Relaxed structures from a DFT study of these cases:
- the reaction Zn* + F* + HCl(g) → ZnCl* + HF(g) at the added Zn atom (originally bonded to 5 F) on ZnF2(110) with one added ZnF2 unit
- the reaction ZnCl* + F* → ZnFCl(g) at the added Zn atom (originally bonded to 5 F) on ZnF2(110) with one added ZnF2 unit
- the reaction Zn* + 2 F* → ZnF2(g) at the added Zn atom (originally bonded to 5 F) on ZnF2(110) with one added ZnF2 unit
- the reaction Zn* + 2 F* + HCl(g) → ZnFCl(g) + HF(g) at the added Zn atom (originally bonded to 5 F) on ZnF2(110) with one added ZnF2 unit
- the etch reaction ZnF2(s) + HCl(g) → ZnFCl(g) + HF(g) of bulk ZnF2 (P42/mnm)
- the reaction Zn* + F* + SiCl4(g) → ZnCl* + SiFCl3(g) at the added Zn atom (originally bonded to 5 F) on ZnF2(110) with one added ZnF2 unit
- the reaction Zn* + 2 F* + SiCl4(g) → ZnFCl(g) + SiFCl3(g) at the added Zn atom (originally bonded to 5 F) on ZnF2(110) with one added ZnF2 unit
- the added Zn atom (originally bonded to 5 F) carrying 1 Cl (the surface has 1 F fewer) on ZnF2(110) with one added ZnF2 unit

They can include metastable forms and reference structures, such as a clean host or a free molecule. Learned potentials proposed many of the starting structures, and made any amorphous part.

A slab (98 F and 49 Zn atoms), relaxed in r2SCAN+rVV10 with the first 40 atoms held:
147
Lattice="13.2354 0 0 6.6177 12.4841 0 0 0 30" pbc="T T F"
F 0.038 0 6
F 6.654 0 6
F 6.655 3.121 6
F 13.273 3.121 6
F 6.655 6.242 6
F 13.272 6.242 6
F 6.656 9.364 6
F 13.272 9.363 6
F 4.474 1.561 6.997
F 11.092 1.561 6.997
F 4.474 4.682 6.997
F 11.091 4.682 6.997
F 4.474 7.803 6.997
F 11.091 7.803 6.997
F 11.091 10.924 6.997
F 17.709 10.924 6.997
Zn 6.56 1.561 7.133
Zn 13.178 1.561 7.133
Zn 6.56 4.682 7.133
Zn 13.178 4.682 7.133
Zn 6.56 7.803 7.133
Zn 13.178 7.803 7.133
Zn 6.56 10.924 7.133
Zn 13.178 10.924 7.133
F 2.024 1.561 7.246
F 8.642 1.561 7.245
F 8.642 4.682 7.246
F 15.259 4.682 7.246
F 8.642 7.803 7.246
F 15.259 7.803 7.245
F 8.642 10.924 7.246
F 15.259 10.924 7.246
Zn 3.267 0 7.312
Zn 9.885 0 7.311
Zn 3.267 3.121 7.311
Zn 9.884 3.121 7.311
Zn 9.884 6.242 7.312
Zn 16.502 6.242 7.311
Zn 9.884 9.363 7.312
Zn 16.502 9.363 7.311
F 13.078 6.256 8.543
F 13.079 9.35 8.543
F 13.077 0.001 8.557
F 6.46 3.121 8.557
F 13.078 3.128 8.558
F 6.461 6.246 8.56
F 6.462 9.361 8.56
F 13.078 12.478 8.558
F 10.023 0.004 9.261
F 3.405 3.119 9.261
F 10.024 3.141 9.263
F 3.376 6.248 9.266
F 10.034 6.274 9.289
F 10.034 9.332 9.289
F 16.611 9.358 9.266
F 10.024 12.465 9.263
F 1.319 1.561 10.422
F 7.936 1.56 10.423
F 7.934 4.684 10.442
F 14.56 4.676 10.412
F 7.934 10.923 10.442
F 14.559 10.931 10.412
Zn 3.307 1.559 10.543
Zn 9.924 1.563 10.543
Zn 13.227 6.218 10.504
F 7.942 7.803 10.487
F 14.543 7.803 10.512
Zn 13.227 9.388 10.504
Zn 6.617 0.013 10.564
Zn 6.618 3.124 10.56
Zn 13.235 3.109 10.565
Zn 3.309 4.678 10.554
Zn 9.923 4.701 10.583
Zn 6.619 6.243 10.561
Zn 16.547 7.803 10.557
Zn 6.62 9.363 10.561
Zn 9.923 10.905 10.583
Zn 16.544 10.928 10.553
Zn 6.618 12.482 10.56
F 5.293 1.562 10.672
F 11.911 1.559 10.672
F 5.287 4.678 10.655
F 11.923 4.676 10.67
F 5.289 7.803 10.657
Zn 9.931 7.803 10.681
F 11.951 7.803 10.741
F 11.924 10.93 10.67
F 18.522 10.928 10.655
F 3.2 0.025 11.83
F 9.818 3.097 11.83
F 3.199 3.13 11.856
F 9.848 6.204 11.915
F 16.462 6.241 11.858
F 9.847 9.402 11.915
F 16.462 9.366 11.857
F 16.435 12.476 11.856
F 13.481 6.129 12.526
F 13.483 9.476 12.526
F 0.125 0.016 12.558
F 6.804 0.02 12.567
F 6.743 3.106 12.558
F 13.422 3.102 12.567
F 6.685 6.216 12.554
F 6.686 9.39 12.554
F 11.351 7.803 13.609
Zn 13.428 7.803 13.561
F 11.266 10.993 13.747
Zn 3.372 0.033 13.782
Zn 3.306 3.137 13.81
Zn 9.987 3.089 13.782
F 11.265 4.611 13.75
Zn 3.407 6.234 13.802
Zn 16.64 9.372 13.802
Zn 16.545 12.469 13.81
F 11.21 1.539 13.883
F 4.591 1.585 13.883
F 4.576 4.653 13.917
Zn 9.926 6.192 13.942
F 4.601 7.804 13.946
F 8.735 7.803 13.882
Zn 9.925 9.414 13.942
F 17.811 10.951 13.919
Zn 6.667 1.548 13.999
Zn 13.285 1.573 13.999
Zn 6.682 4.657 13.99
Zn 13.261 4.683 14.002
Zn 6.712 7.803 13.978
F 15.384 7.802 14.042
Zn 6.683 10.949 13.991
Zn 13.261 10.922 14.001
F 8.75 1.53 14.135
F 2.132 1.59 14.134
F 8.739 4.575 14.058
F 8.74 11.033 14.059
F 15.342 4.744 14.158
F 15.341 10.863 14.158
F 13.184 0.022 15.134
F 6.568 3.099 15.134
F 13.219 3.155 15.149
F 6.61 6.231 15.105
F 13.138 6.455 15.105
F 13.138 9.15 15.105
F 6.614 9.374 15.105
F 13.213 12.45 15.149
Zn 11.723 7.804 15.728
F 10.47 6.377 15.796
F 10.47 9.231 15.796

A slab (1 Cl, 97 F and 49 Zn atoms), relaxed in r2SCAN+rVV10 with the first 40 atoms held:
147
Lattice="13.2354 0 0 6.6177 12.4841 0 0 0 30" pbc="T T F"
F 0.038 0 6
F 6.654 0 6
F 6.655 3.121 6
F 13.273 3.121 6
F 6.655 6.242 6
F 13.272 6.242 6
F 6.656 9.364 6
F 13.272 9.363 6
F 4.474 1.561 6.997
F 11.092 1.561 6.997
F 4.474 4.682 6.997
F 11.091 4.682 6.997
F 4.474 7.803 6.997
F 11.091 7.803 6.997
F 11.091 10.924 6.997
F 17.709 10.924 6.997
Zn 6.56 1.561 7.133
Zn 13.178 1.561 7.133
Zn 6.56 4.682 7.133
Zn 13.178 4.682 7.133
Zn 6.56 7.803 7.133
Zn 13.178 7.803 7.133
Zn 6.56 10.924 7.133
Zn 13.178 10.924 7.133
F 2.024 1.561 7.246
F 8.642 1.561 7.245
F 8.642 4.682 7.246
F 15.259 4.682 7.246
F 8.642 7.803 7.246
F 15.259 7.803 7.245
F 8.642 10.924 7.246
F 15.259 10.924 7.246
Zn 3.267 0 7.312
Zn 9.885 0 7.311
Zn 3.267 3.121 7.311
Zn 9.884 3.121 7.311
Zn 9.884 6.242 7.312
Zn 16.502 6.242 7.311
Zn 9.884 9.363 7.312
Zn 16.502 9.363 7.311
F 13.078 6.256 8.544
F 13.077 9.349 8.542
F 13.079 0.001 8.557
F 6.462 3.122 8.557
F 13.082 3.13 8.558
F 6.463 6.246 8.56
F 6.463 9.361 8.56
F 13.078 12.478 8.557
F 10.024 0.003 9.261
F 3.402 3.121 9.261
F 10.024 3.142 9.261
F 3.374 6.246 9.267
F 10.033 6.277 9.29
F 10.03 9.333 9.292
F 16.61 9.356 9.266
F 10.02 12.459 9.263
F 1.319 1.561 10.421
F 7.936 1.559 10.422
F 7.936 4.686 10.446
F 14.558 4.68 10.424
F 14.56 10.932 10.408
Zn 3.307 1.558 10.536
Zn 9.924 1.562 10.54
Zn 13.224 6.22 10.508
F 7.941 7.803 10.491
F 14.543 7.799 10.51
Zn 13.227 9.388 10.502
F 7.934 10.92 10.452
Zn 6.616 0.011 10.564
Zn 6.619 3.123 10.56
Zn 13.237 3.109 10.565
Zn 3.309 4.678 10.556
Zn 9.925 4.701 10.581
Zn 6.618 6.242 10.561
Zn 16.545 7.801 10.557
Zn 6.616 9.363 10.561
Zn 9.922 10.901 10.596
Zn 16.543 10.927 10.553
Zn 6.617 12.482 10.559
F 5.294 1.563 10.666
F 11.911 1.561 10.668
F 5.287 4.677 10.653
F 11.924 4.676 10.67
F 5.287 7.801 10.653
Zn 9.929 7.81 10.682
F 11.949 7.804 10.749
F 11.922 10.929 10.667
F 18.521 10.928 10.652
F 3.207 0.03 11.827
F 9.814 3.094 11.824
F 3.202 3.128 11.855
F 9.858 6.209 11.914
F 16.466 6.241 11.859
F 9.854 9.397 11.933
F 16.464 9.364 11.858
F 16.438 12.475 11.855
F 13.46 6.144 12.54
F 13.483 9.477 12.515
F 0.114 0.02 12.555
F 6.8 0.017 12.567
F 6.737 3.103 12.557
F 13.429 3.099 12.568
F 6.679 6.216 12.555
F 6.671 9.384 12.553
Zn 13.422 7.816 13.573
F 11.271 4.6 13.715
F 11.335 7.833 13.675
F 11.262 10.981 13.742
Zn 3.378 0.034 13.777
Zn 3.305 3.136 13.809
Zn 9.989 3.082 13.777
Zn 3.406 6.234 13.804
Zn 16.636 9.369 13.802
Zn 16.549 12.466 13.809
F 11.211 1.534 13.885
F 4.592 1.585 13.883
F 4.572 4.653 13.927
Zn 9.92 6.18 13.929
F 8.737 7.799 13.878
F 17.812 10.945 13.922
Zn 6.669 1.547 13.998
Zn 13.287 1.573 14.001
F 8.735 4.563 14.04
Zn 6.68 4.655 13.99
Zn 13.257 4.681 13.998
F 4.601 7.804 13.961
Zn 6.711 7.803 13.98
F 15.385 7.798 14.038
Zn 9.921 9.412 13.984
Zn 6.678 10.949 13.981
Zn 13.264 10.919 14.003
F 8.731 11.039 14.01
F 8.751 1.526 14.132
F 2.133 1.589 14.137
F 15.335 4.745 14.151
F 15.345 10.865 14.155
F 13.187 0.019 15.133
F 6.569 3.097 15.134
F 13.214 3.157 15.15
F 6.624 6.23 15.105
F 13.142 6.46 15.129
F 13.159 9.155 15.083
F 6.639 9.378 15.104
F 13.206 12.45 15.147
F 10.493 6.281 15.766
Zn 11.734 7.744 15.791
Cl 10.321 9.392 16.304

A slab (1 Cl, 97 F and 49 Zn atoms), relaxed in r2SCAN+rVV10 with the first 40 atoms held:
147
Lattice="13.2354 0 0 6.6177 12.4841 0 0 0 30" pbc="T T F"
F 0.038 0 6
F 6.654 0 6
F 6.655 3.121 6
F 13.273 3.121 6
F 6.655 6.242 6
F 13.272 6.242 6
F 6.656 9.364 6
F 13.272 9.363 6
F 4.474 1.561 6.997
F 11.092 1.561 6.997
F 4.474 4.682 6.997
F 11.091 4.682 6.997
F 4.474 7.803 6.997
F 11.091 7.803 6.997
F 11.091 10.924 6.997
F 17.709 10.924 6.997
Zn 6.56 1.561 7.133
Zn 13.178 1.561 7.133
Zn 6.56 4.682 7.133
Zn 13.178 4.682 7.133
Zn 6.56 7.803 7.133
Zn 13.178 7.803 7.133
Zn 6.56 10.924 7.133
Zn 13.178 10.924 7.133
F 2.024 1.561 7.246
F 8.642 1.561 7.245
F 8.642 4.682 7.246
F 15.259 4.682 7.246
F 8.642 7.803 7.246
F 15.259 7.803 7.245
F 8.642 10.924 7.246
F 15.259 10.924 7.246
Zn 3.267 0 7.312
Zn 9.885 0 7.311
Zn 3.267 3.121 7.311
Zn 9.884 3.121 7.311
Zn 9.884 6.242 7.312
Zn 16.502 6.242 7.311
Zn 9.884 9.363 7.312
Zn 16.502 9.363 7.311
F 13.081 9.347 8.548
F 13.083 0.003 8.555
F 6.46 3.122 8.555
F 13.081 3.134 8.558
F 6.466 6.245 8.559
F 13.085 6.252 8.558
F 6.464 9.361 8.559
F 13.082 12.479 8.555
F 10.018 0.006 9.26
F 3.387 3.123 9.261
F 10.028 3.146 9.263
F 3.365 6.245 9.266
F 10.028 6.271 9.29
F 10.029 9.33 9.288
F 16.604 9.356 9.265
F 10.018 12.463 9.261
F 1.315 1.564 10.424
F 7.936 1.565 10.424
F 14.558 10.929 10.416
Zn 3.305 1.557 10.538
Zn 9.923 1.564 10.542
F 7.933 4.683 10.451
F 14.547 4.688 10.467
Zn 13.221 6.227 10.541
F 7.938 7.804 10.495
F 14.539 7.792 10.525
Zn 13.224 9.383 10.514
F 7.934 10.916 10.451
Zn 6.619 0.012 10.559
Zn 6.613 3.124 10.558
Zn 13.228 3.109 10.554
Zn 3.304 4.679 10.556
F 5.283 4.677 10.644
Zn 9.921 4.701 10.586
Zn 6.614 6.242 10.56
F 5.284 7.801 10.643
Zn 16.541 7.803 10.556
Zn 6.611 9.363 10.559
Zn 9.925 10.903 10.583
Zn 16.542 10.93 10.551
F 18.521 10.932 10.641
Zn 6.62 12.48 10.558
F 5.291 1.56 10.658
F 11.91 1.556 10.66
F 11.924 4.684 10.692
Zn 9.925 7.802 10.677
F 11.943 7.797 10.747
F 11.923 10.933 10.661
F 3.193 0.026 11.823
F 9.836 3.097 11.831
F 3.21 3.125 11.851
F 9.855 6.205 11.919
F 16.468 6.242 11.855
F 9.878 9.398 11.913
F 16.474 9.369 11.851
F 16.435 12.479 11.853
F 13.46 9.463 12.523
F 0.119 0.008 12.557
F 6.8 0.025 12.561
F 6.717 3.104 12.555
F 13.394 3.084 12.558
F 6.663 6.216 12.552
F 13.424 6.167 12.625
F 6.65 9.389 12.553
F 11.341 7.775 13.707
Zn 13.392 7.849 13.678
F 11.245 11.005 13.742
Zn 3.353 0.032 13.777
Zn 3.326 3.127 13.804
Zn 9.99 3.085 13.786
F 11.249 4.62 13.802
Zn 3.381 6.235 13.799
F 8.712 7.838 13.823
Zn 16.643 9.378 13.795
Zn 16.531 12.469 13.808
F 11.204 1.527 13.884
F 4.588 1.578 13.878
F 4.567 4.668 13.936
Zn 9.863 6.195 13.94
Zn 9.926 9.42 13.941
F 17.808 10.954 13.916
Zn 13.28 1.528 13.998
Zn 6.663 1.562 13.997
F 8.714 4.555 14.015
Zn 13.252 4.608 13.968
Zn 6.665 4.66 13.991
F 4.587 7.794 13.964
Zn 6.696 7.8 13.978
F 15.375 7.824 14.002
Zn 6.672 10.928 13.994
F 8.722 11.025 14.041
Zn 13.251 10.95 13.989
F 8.744 1.538 14.13
F 2.127 1.586 14.121
F 15.336 4.71 14.096
F 15.339 10.87 14.143
F 6.543 3.107 15.137
F 13.217 3.098 15.143
F 6.642 6.232 15.107
F 13.077 9.257 15.088
F 6.596 9.361 15.114
F 13.214 12.475 15.146
F 19.801 12.475 15.147
F 10.241 6.436 15.807
Cl 13.336 6.362 15.766
F 10.406 9.278 15.826
Zn 11.581 7.817 15.864

A slab (1 Cl, 97 F and 49 Zn atoms), relaxed in r2SCAN+rVV10 with the first 40 atoms held:
147
Lattice="13.2354 0 0 6.6177 12.4841 0 0 0 30" pbc="T T F"
F 0.038 0 6
F 6.654 0 6
F 6.655 3.121 6
F 13.273 3.121 6
F 6.655 6.242 6
F 13.272 6.242 6
F 6.656 9.364 6
F 13.272 9.363 6
F 4.474 1.561 6.997
F 11.092 1.561 6.997
F 4.474 4.682 6.997
F 11.091 4.682 6.997
F 4.474 7.803 6.997
F 11.091 7.803 6.997
F 11.091 10.924 6.997
F 17.709 10.924 6.997
Zn 6.56 1.561 7.133
Zn 13.178 1.561 7.133
Zn 6.56 4.682 7.133
Zn 13.178 4.682 7.133
Zn 6.56 7.803 7.133
Zn 13.178 7.803 7.133
Zn 6.56 10.924 7.133
Zn 13.178 10.924 7.133
F 2.024 1.561 7.246
F 8.642 1.561 7.245
F 8.642 4.682 7.246
F 15.259 4.682 7.246
F 8.642 7.803 7.246
F 15.259 7.803 7.245
F 8.642 10.924 7.246
F 15.259 10.924 7.246
Zn 3.267 0 7.312
Zn 9.885 0 7.311
Zn 3.267 3.121 7.311
Zn 9.884 3.121 7.311
Zn 9.884 6.242 7.312
Zn 16.502 6.242 7.311
Zn 9.884 9.363 7.312
Zn 16.502 9.363 7.311
F 13.083 6.249 8.544
F 13.086 9.356 8.546
F 13.071 0.006 8.555
F 6.462 3.118 8.561
F 13.078 3.125 8.556
F 6.458 6.242 8.56
F 6.458 9.361 8.557
F 13.076 12.48 8.565
F 3.416 0.011 9.259
F 10.021 0.006 9.266
F 3.403 3.116 9.267
F 10.016 3.143 9.273
F 3.38 6.249 9.267
F 10.034 6.249 9.287
F 10.043 9.323 9.264
F 16.617 9.361 9.268
F 1.324 1.554 10.435
F 7.935 1.558 10.442
F 7.937 4.685 10.449
F 14.56 4.67 10.421
F 7.929 10.933 10.404
F 14.559 10.933 10.423
Zn 13.233 6.223 10.509
F 7.944 7.794 10.459
F 14.548 7.808 10.497
Zn 13.237 9.386 10.519
Zn 9.921 10.922 10.507
Zn 6.615 0.008 10.576
Zn 3.309 1.563 10.571
Zn 9.922 1.568 10.554
Zn 6.62 3.125 10.564
Zn 13.234 3.108 10.552
Zn 3.312 4.679 10.557
Zn 9.922 4.701 10.615
Zn 6.619 6.242 10.564
Zn 9.936 7.771 10.646
Zn 16.548 7.805 10.564
Zn 6.627 9.36 10.555
Zn 16.546 10.93 10.56
Zn 19.846 12.482 10.558
F 5.294 1.563 10.689
F 11.91 1.556 10.674
F 5.291 4.679 10.665
F 11.922 4.675 10.677
F 5.293 7.805 10.664
F 11.947 7.808 10.7
F 11.917 10.922 10.673
F 18.527 10.923 10.665
F 9.777 9.414 11.805
F 9.84 12.473 11.843
F 3.212 3.127 11.866
F 9.832 3.103 11.86
F 9.841 6.214 11.943
F 16.46 6.239 11.857
F 16.46 9.37 11.861
F 16.434 12.481 11.863
F 13.45 6.151 12.518
F 6.769 3.118 12.562
F 13.405 3.084 12.552
F 6.717 6.236 12.561
F 6.729 9.376 12.551
F 13.47 9.476 12.551
F 6.766 12.479 12.559
F 13.387 12.479 12.581
F 11.297 7.889 13.454
Zn 13.316 7.803 13.637
Zn 3.36 3.119 13.821
Zn 9.976 3.127 13.814
F 11.277 4.648 13.842
Zn 3.372 6.235 13.809
Zn 9.983 9.364 13.752
Zn 16.609 9.362 13.813
Zn 9.958 12.482 13.796
Zn 16.55 12.478 13.819
F 4.594 1.539 13.891
F 11.206 1.557 13.902
Zn 13.301 4.636 13.95
F 4.593 4.666 13.914
F 4.577 7.795 13.938
F 11.23 10.915 13.898
F 17.802 10.947 13.894
Zn 6.673 1.534 13.995
Zn 13.285 1.55 14.003
Zn 6.714 4.67 13.998
Zn 10.05 6.283 14.013
Zn 6.701 7.798 13.987
F 15.338 7.808 14.031
F 8.76 7.865 14.002
Zn 6.675 10.921 13.982
F 8.752 1.545 14.128
F 2.142 1.572 14.113
F 8.794 4.669 14.128
F 15.364 4.704 14.126
F 8.768 10.93 14.1
Zn 13.273 10.881 14.053
F 15.34 10.868 14.183
F 6.588 3.097 15.117
F 13.24 3.129 15.134
F 6.618 6.236 15.115
F 13.218 6.346 15.065
F 12.973 9.119 15.126
F 6.557 9.364 15.107
F 13.212 12.439 15.149
F 19.838 12.475 15.126
F 10.631 6.886 15.778
Zn 12.302 7.484 16.452
Cl 13.098 7.854 18.35
